Relaxed structures from a DFT study of a regular O atom near the interface of amorphous Al2O3 on amorphous InGaZn4O7

They can include metastable forms and reference structures, such as a clean host or a free molecule. Learned potentials proposed many of the starting structures, and made any amorphous part.

A reaction's end (Al52Ga11HIn11O155Zn44, charge +1), relaxed in r2SCAN:
274
Lattice="11 0 0 0 11 0 0 0 25.5228" pbc="T T T"
Al 3.619 1.368 0.052
Zn 3.564 4.407 0.059
Zn 0.553 1.344 0.227
O 5.521 3.917 0.174
O 8.556 7.754 0.176
Al 10.678 4.588 0.365
Zn 2.23 6.991 0.408
Zn 5.084 8.641 0.402
Ga 6.637 0.503 0.527
Zn 10.508 7.909 0.464
O 6.992 9.731 0.597
In 7.553 5.812 0.677
O 3.202 8.855 0.802
Zn 8.616 2.303 1.432
O 2.986 5.608 1.448
O 6.007 7.197 1.434
O 3.954 1.882 1.709
O 10.419 1.558 1.844
O 6.873 1.37 2.129
O 7.76 3.982 2.071
O 0.874 7.606 2.093
In 7.745 8.447 2.134
O 10.849 4.475 2.154
In 5.7 3.199 2.285
Zn 4.46 6.518 2.393
Zn 1.353 5.698 2.598
O 8.693 6.595 2.564
Zn 2.362 8.902 2.655
Zn 10.727 10.894 2.812
O 9.543 9.36 2.959
O 1.677 10.687 3.033
Ga 3.053 0.956 3.06
Zn 0.336 2.776 3.178
O 4.873 4.878 3.332
Zn 10.49 7.683 3.538
In 8.95 4.817 3.645
O 3.798 7.907 3.63
O 6.954 9.579 3.665
O 2.164 2.435 3.811
O 4.412 10.979 3.815
Zn 6.322 0.614 3.852
O 5.477 2.505 4.396
Zn 5.258 8.964 4.45
O 1.955 5.462 4.456
Ga 8.655 10.011 4.611
O 10.206 3.364 4.717
In 3.432 3.844 4.678
O 10.292 0.161 4.799
Zn 5.743 5.763 4.839
O 0.94 8.375 4.842
O 9.965 6.304 5.043
Zn 2.617 7.292 5.087
Zn 1.026 10.32 5.246
O 7.569 5.02 5.277
O 7.674 0.435 5.356
O 6.365 7.392 5.576
Zn 4.327 0.561 5.684
In 0.385 4.822 5.76
O 8.935 8.639 5.811
Zn 9.444 1.579 5.903
Ga 8.139 6.862 5.918
O 4.657 4.669 6.1
O 2.474 0.263 6.168
In 6.464 3.25 6.175
O 5.044 9.766 6.218
In 10.773 7.946 6.6
O 1.856 3.584 6.659
O 3.285 7.715 6.84
Zn 6.653 10.79 6.905
O 5.429 1.462 7.049
Zn 1.541 1.658 7.005
O 8.217 2.475 7.127
Zn 5.381 8.148 7.245
O 0.596 6.165 7.439
O 0.814 9.515 7.421
Zn 2.893 9.611 7.367
O 10.732 1.486 7.582
O 8.756 6.877 7.738
Zn 4.696 5.12 7.981
O 6.26 4.031 8.213
Zn 2.368 6.799 8.233
O 6.776 9.598 8.416
Zn 9.719 2.868 8.516
Ga 1.998 3.835 8.519
O 5.613 6.755 8.542
Zn 4.251 1.185 8.564
Zn 0.078 10.839 8.609
Zn 6.997 2.324 8.757
Zn 7.315 5.616 8.839
O 2.589 2.122 8.898
Zn 10.259 5.72 8.942
O 3.879 10.297 8.923
O 3.134 5.124 9.136
In 8.364 8.49 9.152
O 8.808 4.462 9.322
O 0.416 4 9.409
O 9.548 10.124 9.674
O 5.699 1.383 9.928
O 2.367 7.731 9.864
O 8.572 2.023 10.042
Zn 5.705 10.216 10.047
O 1.188 10.964 10.237
O 10.438 7.139 10.26
O 7.542 7.061 10.427
Zn 5.54 7.277 10.396
In 2.867 9.607 10.676
Ga 8.57 0.355 10.784
In 2.16 1.694 10.973
Ga 8.43 3.655 11.065
Ga 1.084 7.256 11.055
Zn 3.485 5.102 11.196
O 6.615 3.887 11.339
O 4.78 8.836 11.257
O 7.188 10.339 11.314
Ga 5.421 2.461 11.375
Zn 0.428 4.374 11.358
Zn 10.816 9.998 11.371
O 3.722 3.181 11.554
Zn 8.991 6.925 11.734
O 3.47 0.299 11.836
O 9.616 4.903 11.806
O 4.947 6.131 11.941
O 1.717 5.75 12.021
O 1.185 8.811 12.054
O 9.766 0.392 12.172
O 0.734 2.64 12.174
O 9.354 8.615 12.681
Zn 6.469 5.284 12.75
O 8.462 2.626 12.868
Zn 4.748 7.827 12.976
Zn 7.726 9.595 12.998
O 5.638 1.611 13.117
Ga 10.187 1.939 13.123
Al 4.136 0.515 13.423
O 8.012 6.179 13.606
Zn 10.99 8.555 13.646
Zn 9.619 5.134 13.74
O 3.001 7.499 13.85
Zn 4.29 3.259 14.016
Al 1.971 6.043 13.97
Ga 7.107 2.42 14.086
Zn 1.575 2.626 14.146
O 0.161 6.601 14.097
O 6.358 8.295 14.136
O 2.695 4.406 14.224
O 3.213 1.632 14.329
O 6.17 4.066 14.322
O 4.233 9.955 14.342
O 0.227 1.133 14.376
O 10.502 3.628 14.406
O 7.2 10.643 14.59
Al 7.617 7.274 14.946
Al 2.866 8.87 14.916
O 1.174 9.454 14.979
Al 5.812 9.732 15.268
Al 0.347 10.932 15.565
O 7.788 1.899 15.744
O 9.212 7.712 15.821
O 1.717 6.027 15.919
Al 0.028 6.662 15.889
Al 8.111 0.195 15.963
Al 5.874 4.762 16.042
O 4.319 5.699 15.998
O 9.678 10.365 15.976
O 4.568 3.256 16.143
Al 10.729 3.709 16.123
Al 2.914 4.44 16.113
O 6.838 6.373 16.227
O 1.47 3.215 16.254
O 5.325 0.13 16.576
O 10.066 5.35 16.574
O 3.278 8.422 16.568
O 6.568 8.941 16.714
O 7.366 4.132 16.993
Al 9.612 8.947 17.01
O 0.913 0.465 17.065
Al 4.815 1.784 17.076
O 9.832 2.795 17.27
O 0.305 8.063 17.267
Al 3.534 6.458 17.428
Al 1.599 1.957 17.529
Al 7.923 2.49 17.541
Al 8.511 5.346 17.536
O 7.755 0.117 17.736
Al 6.43 7.47 17.792
Al 2.123 8.75 17.833
O 3.279 1.538 17.936
O 3.01 4.745 17.908
Al 6.109 10.294 18.013
H 0.31 7.536 18.097
O 6.13 2.329 18.194
O 5.043 6.534 18.427
O 7.805 6.63 18.554
O 2.426 7.234 18.611
O 9.425 9.434 18.689
O 1.082 2.924 18.917
O 2.299 10.083 18.88
O 5.91 8.829 19.04
Al 10.177 3.082 19.122
O 9.187 4.607 19.09
O 8.735 1.954 19.172
Al 8.932 0.193 19.278
Al 3.372 0.427 19.314
O 5.12 0.17 19.375
Al 2.482 4.165 19.467
Al 5.742 3.101 19.716
O 6.463 4.701 20.047
O 3.93 3.107 20.092
O 1.133 5.308 20.059
Al 5.201 5.938 20.091
O 0.707 8.434 20.091
Al 9.974 8.568 20.122
Al 8.196 5.644 20.158
O 10.667 0.263 20.257
Al 2.056 6.958 20.347
Al 1.196 10.162 20.439
O 9.323 7.039 20.481
O 3.566 5.604 20.627
Al 5.023 8.665 20.576
O 7.75 10.794 20.574
O 2.429 0.47 20.816
Al 6.117 0.372 20.94
O 10.54 3.047 20.95
O 3.287 8.354 20.979
O 5.902 2.105 21.164
O 5.855 7.182 21.18
Al 0.573 4.385 21.435
Al 10.74 1.447 21.683
O 9.534 9.225 21.693
O 5.284 9.987 21.682
Al 4.245 2.655 21.856
O 2.191 3.773 22.044
O 8.383 5.555 22.027
O 1.82 6.654 22.144
Al 9.024 7.295 22.22
Al 8.397 10.497 22.26
O 0.953 10.072 22.36
O 9.226 1.143 22.53
Al 3.283 5.351 22.52
Al 2.343 0.34 22.612
O 3.962 1.161 22.775
O 4.712 4.111 22.809
Al 2.96 8.088 22.766
O 6.822 0.349 22.975
O 1.056 1.631 22.951
O 10.788 4.822 22.975
O 7.627 7.966 23.005
O 4.206 6.85 23.15
Al 5.969 7.241 23.09
O 10.434 7.504 23.292
O 7.546 3.396 23.401
Al 8.955 4.587 23.355
Al 10.609 9.324 23.402
Al 5.053 10.566 23.411
O 3.248 9.858 23.502
Al 7.891 1.68 23.561
Al 0.82 6.367 23.682
Al 1.642 3.281 23.789
O 8.95 9.968 23.928
Al 6.035 4.238 24.004
O 2.275 5.104 24.092
O 5.747 8.878 24.11
O 6.538 5.9 24.201
O 1.937 7.872 24.245
Al 7.693 8.894 24.578
O 3.034 2.756 24.755
Al 2.117 9.58 25.037
O 5.045 0.424 25.092
O 0.4 3.173 25.125
O 9.07 4.737 25.135
O 0.294 9.548 25.104
O 8.002 1.482 25.283
O 0.337 6.154 25.443
O 2.173 0.34 25.497

A reaction's end (Al52Ga11HIn11O155Zn44, charge +1), relaxed in r2SCAN:
274
Lattice="11 0 0 0 11 0 0 0 25.5228" pbc="T T T"
Al 3.621 1.348 0.055
Zn 3.56 4.384 0.062
Zn 0.554 1.324 0.222
O 5.515 3.891 0.18
O 8.56 7.745 0.179
Al 10.678 4.57 0.363
Zn 2.244 6.965 0.394
Zn 5.088 8.631 0.398
Ga 6.644 0.495 0.523
Zn 10.513 7.896 0.452
O 7.004 9.725 0.59
In 7.559 5.81 0.677
O 3.206 8.837 0.803
Zn 8.616 2.305 1.423
O 6.012 7.193 1.441
O 2.989 5.593 1.452
O 3.952 1.876 1.71
O 10.419 1.555 1.845
O 6.873 1.367 2.125
O 7.758 3.981 2.075
O 0.872 7.6 2.091
In 7.747 8.448 2.134
O 10.846 4.468 2.154
In 5.699 3.194 2.283
Zn 4.46 6.515 2.391
Zn 1.349 5.694 2.59
O 8.701 6.6 2.574
Zn 2.359 8.895 2.645
Zn 10.717 10.895 2.809
O 9.54 9.361 2.972
O 1.673 10.681 3.047
Ga 3.051 0.953 3.057
Zn 0.333 2.774 3.179
O 4.877 4.876 3.334
Zn 10.486 7.678 3.527
In 8.948 4.817 3.646
O 3.797 7.905 3.629
O 6.955 9.579 3.67
Zn 6.325 0.612 3.846
O 2.162 2.433 3.813
O 4.411 10.977 3.811
O 5.471 2.5 4.4
Zn 5.248 8.976 4.443
O 1.95 5.466 4.453
Ga 8.656 10.015 4.62
O 10.205 3.371 4.722
In 3.429 3.849 4.67
O 10.292 0.168 4.805
Zn 5.742 5.769 4.839
O 0.943 8.386 4.835
O 9.959 6.318 5.05
Zn 2.616 7.294 5.085
Zn 1.048 10.338 5.205
O 7.566 5.022 5.278
O 7.672 0.442 5.359
O 6.367 7.398 5.576
Zn 4.328 0.583 5.673
In 0.381 4.836 5.759
O 8.931 8.654 5.837
Zn 9.441 1.586 5.909
Ga 8.142 6.867 5.919
O 4.65 4.673 6.098
O 2.473 0.281 6.161
In 6.46 3.257 6.174
O 5.027 9.775 6.216
In 10.785 7.971 6.588
O 1.845 3.597 6.663
O 3.278 7.721 6.84
Zn 6.641 10.799 6.9
O 5.424 1.473 7.049
Zn 1.53 1.67 6.998
O 8.216 2.489 7.134
Zn 5.373 8.15 7.233
O 0.591 6.187 7.436
O 0.828 9.518 7.442
Zn 2.902 9.628 7.35
O 10.726 1.5 7.592
O 8.737 6.871 7.745
Zn 4.679 5.124 7.978
O 6.25 4.044 8.213
Zn 2.358 6.822 8.242
O 6.762 9.608 8.412
Zn 9.712 2.885 8.526
Ga 1.985 3.851 8.519
O 5.591 6.762 8.536
Zn 4.242 1.209 8.561
Zn 0.074 10.847 8.606
Zn 6.994 2.341 8.76
Zn 7.301 5.627 8.833
O 2.575 2.136 8.897
Zn 10.247 5.742 8.924
O 3.873 10.319 8.921
O 3.12 5.14 9.143
In 8.352 8.502 9.133
O 8.801 4.483 9.341
O 0.403 4.027 9.406
O 9.53 10.14 9.665
O 5.69 1.409 9.925
O 2.364 7.744 9.884
Zn 5.691 10.234 10.036
O 8.564 2.047 10.056
O 1.179 10.972 10.245
O 10.437 7.144 10.263
O 7.518 7.079 10.41
Zn 5.517 7.286 10.384
In 2.859 9.628 10.668
Ga 8.553 0.368 10.78
In 2.153 1.711 10.969
Ga 8.424 3.684 11.078
Ga 1.076 7.276 11.066
Zn 3.465 5.114 11.206
O 4.766 8.848 11.25
O 7.156 10.378 11.316
Ga 5.417 2.485 11.374
O 6.61 3.91 11.352
Zn 0.406 4.426 11.35
Zn 10.795 10.01 11.362
O 3.714 3.195 11.544
Zn 8.956 6.917 11.709
O 3.466 0.314 11.829
O 9.6 4.938 11.842
O 4.935 6.14 11.941
O 0.72 2.685 12.137
O 1.7 5.784 12.061
O 1.154 8.825 12.087
O 9.758 0.416 12.159
O 9.301 8.641 12.603
Zn 6.463 5.304 12.765
O 8.469 2.665 12.89
Zn 4.745 7.835 12.958
Zn 7.668 9.591 12.988
O 5.641 1.631 13.121
Ga 10.188 1.974 13.075
Al 4.128 0.556 13.412
O 7.995 6.219 13.624
Zn 10.891 8.473 13.583
Zn 9.602 5.193 13.793
O 3.008 7.535 13.88
Zn 4.31 3.271 14.03
Al 1.996 6.066 14.013
Ga 7.114 2.43 14.105
Zn 1.575 2.717 14.112
O 6.322 8.322 14.116
O 2.727 4.433 14.227
O 0.207 6.669 14.231
O 0.256 1.195 14.312
O 3.188 1.67 14.296
O 6.181 4.077 14.33
O 4.226 10.003 14.348
O 10.553 3.711 14.413
O 7.2 10.643 14.595
Al 7.564 7.308 14.973
Al 2.954 8.893 14.956
O 1.188 9.558 14.967
Al 5.797 9.767 15.268
Al 0.286 0.108 15.583
O 7.793 1.896 15.764
O 9.065 7.811 15.835
H 0.889 9 15.763
O 9.691 10.426 15.949
Al 8.091 0.19 15.981
O 4.333 5.695 16.018
O 1.797 5.995 15.984
Al 0.159 6.678 16.045
O 4.586 3.248 16.145
Al 10.766 3.771 16.135
Al 2.961 4.42 16.139
Al 5.889 4.774 16.054
O 6.811 6.378 16.24
O 1.495 3.238 16.258
O 5.338 0.158 16.562
O 10.094 5.408 16.616
O 3.16 8.439 16.616
O 6.392 8.904 16.708
O 7.391 4.154 16.977
O 0.365 8.259 16.977
Al 9.679 8.971 16.98
O 0.891 0.546 17.075
Al 4.838 1.788 17.101
O 9.851 2.845 17.25
Al 3.516 6.44 17.445
Al 1.629 2.003 17.549
Al 7.955 2.534 17.534
Al 8.527 5.367 17.558
O 7.744 0.007 17.732
Al 6.411 7.455 17.809
O 3.292 1.531 17.942
O 3.056 4.697 17.937
Al 1.947 8.648 17.919
Al 6.079 10.252 18.002
O 6.164 2.334 18.201
O 5.026 6.531 18.451
O 7.783 6.611 18.582
O 2.416 7.16 18.637
O 9.481 9.415 18.673
O 1.089 2.93 18.939
O 2.241 10.065 18.856
O 8.771 1.902 19.109
Al 10.19 3.066 19.121
O 9.16 4.568 19.099
O 5.95 8.812 19.077
Al 8.941 0.142 19.261
Al 3.35 0.372 19.286
O 5.106 0.145 19.351
Al 2.505 4.167 19.51
Al 5.747 3.081 19.729
O 3.943 3.083 20.114
O 6.458 4.679 20.062
O 1.127 5.285 20.08
Al 5.194 5.914 20.103
O 0.739 8.42 20.084
Al 10.005 8.495 20.078
Al 8.185 5.616 20.172
O 10.671 0.254 20.264
Al 2.031 6.934 20.357
Al 1.184 10.154 20.437
O 9.356 6.978 20.481
O 3.563 5.565 20.644
Al 5.031 8.632 20.586
O 7.756 10.782 20.565
O 2.444 0.436 20.811
Al 6.115 0.337 20.908
O 10.521 3.028 20.955
O 3.298 8.322 20.984
O 5.918 2.067 21.164
O 5.855 7.149 21.197
Al 0.558 4.361 21.443
Al 10.739 1.429 21.684
O 9.534 9.18 21.653
O 5.286 9.97 21.677
Al 4.269 2.621 21.864
O 8.365 5.543 22.038
O 2.177 3.757 22.053
O 1.821 6.637 22.155
Al 9.03 7.287 22.207
Al 8.409 10.468 22.24
O 0.955 10.051 22.359
O 9.227 1.118 22.527
Al 3.28 5.324 22.529
Al 2.35 0.315 22.604
O 3.968 1.136 22.784
O 4.713 4.08 22.821
Al 2.966 8.064 22.768
O 6.832 0.313 22.988
O 1.061 1.605 22.95
O 10.777 4.807 22.982
O 7.629 7.943 23.007
Al 5.972 7.214 23.097
O 4.207 6.822 23.165
O 10.434 7.487 23.294
O 7.546 3.371 23.406
Al 8.946 4.574 23.359
Al 10.62 9.302 23.394
Al 5.063 10.55 23.407
O 3.252 9.839 23.505
Al 7.894 1.652 23.558
Al 0.816 6.348 23.683
Al 1.641 3.256 23.789
O 8.966 9.94 23.906
Al 6.036 4.214 24.013
O 2.273 5.083 24.102
O 5.751 8.858 24.111
O 6.539 5.876 24.215
O 1.937 7.856 24.247
Al 7.7 8.882 24.569
O 3.03 2.732 24.758
Al 2.122 9.564 25.036
O 5.048 0.406 25.097
O 0.397 3.152 25.125
O 9.068 4.72 25.142
O 0.298 9.536 25.102
O 8.015 1.466 25.283
O 0.338 6.137 25.447
O 2.177 0.319 25.519

A reaction's end (Al52Ga11HIn11O155Zn44, charge +1), relaxed in HSE06:
274
Lattice="11 0 0 0 11 0 0 0 25.5228" pbc="T T T"
Al 3.623 1.362 0.03
Zn 3.573 4.402 0.046
Zn 0.56 1.358 0.193
O 5.525 3.906 0.162
O 8.564 7.765 0.168
Al 10.691 4.598 0.34
Zn 2.229 6.997 0.386
Zn 10.517 7.915 0.441
Zn 5.093 8.642 0.38
Ga 6.642 0.502 0.505
O 6.997 9.733 0.576
In 7.575 5.826 0.669
O 3.204 8.858 0.775
Zn 8.621 2.296 1.413
O 2.999 5.622 1.423
O 6.015 7.204 1.415
O 3.962 1.871 1.687
O 10.437 1.561 1.823
O 6.874 1.367 2.105
O 7.777 3.981 2.057
O 10.873 4.485 2.12
O 0.88 7.607 2.09
In 7.751 8.45 2.111
In 5.727 3.202 2.264
Zn 4.468 6.525 2.378
O 8.659 6.584 2.542
Zn 1.372 5.7 2.579
Zn 2.377 8.909 2.624
Zn 10.72 10.899 2.79
O 9.545 9.355 2.939
Ga 3.065 0.969 3.046
O 1.686 10.694 3.035
Zn 0.341 2.796 3.158
O 4.881 4.878 3.304
Zn 10.504 7.699 3.539
In 8.948 4.825 3.635
O 3.804 7.915 3.621
O 6.965 9.58 3.632
O 4.408 0.016 3.836
O 2.186 2.453 3.793
Zn 6.316 0.643 3.853
O 5.543 2.543 4.36
O 1.968 5.463 4.448
Zn 5.296 8.942 4.44
In 3.45 3.86 4.632
Ga 8.648 10.002 4.589
O 10.216 3.397 4.688
O 10.28 0.155 4.777
Zn 5.766 5.721 4.831
O 0.939 8.382 4.859
O 9.974 6.306 5.015
Zn 2.622 7.309 5.081
Zn 1.029 10.329 5.178
O 7.589 5.018 5.277
O 7.676 0.415 5.35
O 6.356 7.37 5.558
Zn 4.266 0.476 5.721
In 0.395 4.831 5.737
O 8.936 8.622 5.775
Zn 9.42 1.539 5.923
Ga 8.132 6.859 5.902
O 4.648 4.645 6.081
O 2.414 0.224 6.207
In 6.45 3.224 6.176
O 5.081 9.74 6.199
In 10.756 7.937 6.586
O 1.811 3.582 6.677
O 3.252 7.719 6.855
Zn 6.635 10.798 6.903
O 5.381 1.455 7.023
Zn 1.515 1.662 7.023
O 8.187 2.451 7.133
Zn 5.327 8.123 7.224
O 0.565 6.16 7.423
Zn 2.782 9.586 7.441
O 0.757 9.451 7.501
O 10.702 1.461 7.593
O 8.738 6.897 7.725
Zn 4.688 5.119 7.967
O 6.254 4.036 8.189
Zn 2.326 6.792 8.248
O 6.776 9.649 8.447
Zn 9.696 2.852 8.528
Ga 1.977 3.831 8.528
O 5.609 6.755 8.537
Zn 4.234 1.179 8.569
Zn 0.043 10.822 8.636
Zn 6.982 2.348 8.782
Zn 7.315 5.621 8.819
O 2.565 2.119 8.908
O 3.847 10.294 8.928
Zn 10.255 5.716 8.957
O 3.123 5.117 9.119
In 8.33 8.5 9.12
O 8.793 4.458 9.328
O 0.404 4.002 9.424
O 9.513 10.106 9.7
O 5.677 1.398 9.931
O 2.373 7.728 9.882
O 8.557 2.024 10.06
Zn 5.703 10.234 10.075
O 10.467 7.105 10.292
O 1.184 10.955 10.251
O 7.55 7.085 10.413
Zn 5.543 7.276 10.397
In 2.862 9.606 10.688
Ga 8.562 0.355 10.805
In 2.152 1.681 10.98
Ga 8.422 3.654 11.077
Ga 1.104 7.248 11.08
Zn 3.488 5.091 11.207
O 4.773 8.836 11.255
Ga 5.405 2.453 11.395
O 6.611 3.868 11.365
Zn 0.419 4.371 11.378
Zn 10.803 9.976 11.374
O 7.161 10.398 11.369
O 3.708 3.169 11.535
Zn 8.995 6.938 11.724
O 9.602 4.893 11.82
O 3.462 0.296 11.85
O 4.953 6.132 11.942
O 1.724 5.742 12.043
O 1.189 8.808 12.064
O 9.78 0.397 12.165
O 0.735 2.63 12.178
O 9.361 8.621 12.69
Zn 6.463 5.274 12.771
O 8.468 2.618 12.895
Zn 4.743 7.832 12.977
Zn 7.732 9.599 13.015
O 5.622 1.62 13.142
Ga 10.191 1.93 13.127
Al 4.123 0.516 13.436
O 8.007 6.186 13.62
Zn 0.001 8.553 13.66
Zn 9.619 5.144 13.751
O 3.001 7.504 13.87
Al 1.98 6.043 13.994
Ga 7.109 2.414 14.105
Zn 4.293 3.241 14.072
O 0.173 6.608 14.12
O 6.359 8.301 14.146
Zn 1.566 2.635 14.159
O 2.706 4.409 14.246
O 3.198 1.628 14.336
O 6.173 4.058 14.345
O 0.211 1.143 14.399
O 10.523 3.647 14.418
O 4.231 9.959 14.36
O 7.204 10.643 14.613
Al 2.864 8.875 14.935
Al 7.611 7.277 14.96
O 1.178 9.469 14.996
Al 5.814 9.734 15.278
Al 0.348 10.944 15.584
O 7.786 1.893 15.767
O 9.205 7.717 15.835
O 1.723 6.024 15.937
Al 0.038 6.662 15.906
Al 8.106 0.191 15.988
O 4.322 5.692 16.015
O 9.681 10.371 15.993
Al 10.741 3.724 16.132
Al 2.916 4.444 16.131
Al 5.877 4.76 16.058
O 4.577 3.251 16.169
O 6.832 6.374 16.237
O 1.477 3.224 16.27
O 5.333 0.132 16.591
O 10.069 5.36 16.585
O 3.271 8.417 16.582
O 6.555 8.934 16.721
O 7.37 4.138 17
Al 9.615 8.949 17.015
O 0.913 0.485 17.077
Al 4.829 1.78 17.103
O 9.837 2.821 17.276
O 0.306 8.059 17.274
Al 3.536 6.455 17.437
Al 1.607 1.967 17.541
Al 7.935 2.504 17.547
Al 8.517 5.345 17.547
O 7.757 0.092 17.752
Al 6.43 7.467 17.798
Al 2.121 8.741 17.846
O 3.285 1.537 17.949
O 3.017 4.746 17.921
Al 6.113 10.286 18.019
H 0.308 7.539 18.103
O 6.145 2.333 18.209
O 5.042 6.54 18.436
O 7.804 6.624 18.559
O 2.425 7.226 18.616
O 9.438 9.432 18.692
O 1.088 2.932 18.926
O 2.297 10.081 18.88
O 5.918 8.826 19.047
Al 10.184 3.084 19.123
O 9.184 4.605 19.1
O 8.753 1.944 19.157
Al 8.937 0.186 19.277
Al 3.375 0.416 19.314
O 5.123 0.167 19.374
Al 2.491 4.167 19.478
Al 5.747 3.106 19.725
O 3.94 3.114 20.098
O 6.464 4.705 20.052
O 1.142 5.307 20.063
Al 5.205 5.94 20.095
O 0.715 8.436 20.089
Al 9.983 8.57 20.124
Al 8.197 5.649 20.159
O 10.669 0.26 20.256
Al 2.069 6.952 20.348
Al 1.196 10.164 20.437
O 9.321 7.046 20.477
O 3.572 5.603 20.629
Al 5.034 8.662 20.577
O 7.757 10.799 20.574
O 2.431 0.465 20.81
Al 6.123 0.373 20.936
O 10.545 3.044 20.948
O 3.301 8.347 20.973
O 5.905 2.103 21.164
O 5.862 7.181 21.183
Al 0.579 4.38 21.43
Al 10.748 1.443 21.677
O 9.537 9.226 21.69
O 5.291 9.99 21.674
Al 4.252 2.655 21.856
O 2.198 3.774 22.035
O 8.39 5.56 22.022
O 1.833 6.653 22.136
Al 9.029 7.298 22.214
Al 8.407 10.504 22.254
O 0.953 10.083 22.353
O 9.235 1.144 22.526
Al 3.289 5.349 22.515
Al 2.346 0.342 22.603
O 3.962 1.162 22.769
O 4.717 4.107 22.813
Al 2.975 8.082 22.755
O 1.063 1.635 22.939
O 6.83 0.351 22.963
O 10.792 4.829 22.962
O 7.635 7.959 23.005
O 4.216 6.844 23.146
Al 5.978 7.237 23.087
Al 8.962 4.596 23.347
O 10.443 7.506 23.275
O 7.559 3.401 23.397
Al 10.615 9.323 23.386
Al 5.056 10.565 23.398
Al 7.896 1.683 23.546
O 3.254 9.857 23.483
Al 0.827 6.369 23.663
Al 1.649 3.287 23.774
O 8.956 9.968 23.916
Al 6.045 4.238 24.001
O 2.28 5.104 24.079
O 5.754 8.879 24.091
O 6.545 5.897 24.203
O 1.944 7.876 24.221
Al 7.7 8.896 24.565
O 3.025 2.753 24.751
Al 2.122 9.582 25.008
O 5.05 0.421 25.075
O 0.399 3.183 25.097
O 9.081 4.754 25.123
O 0.302 9.546 25.083
O 8.003 1.481 25.264
O 0.347 6.164 25.422
O 2.176 0.338 25.474
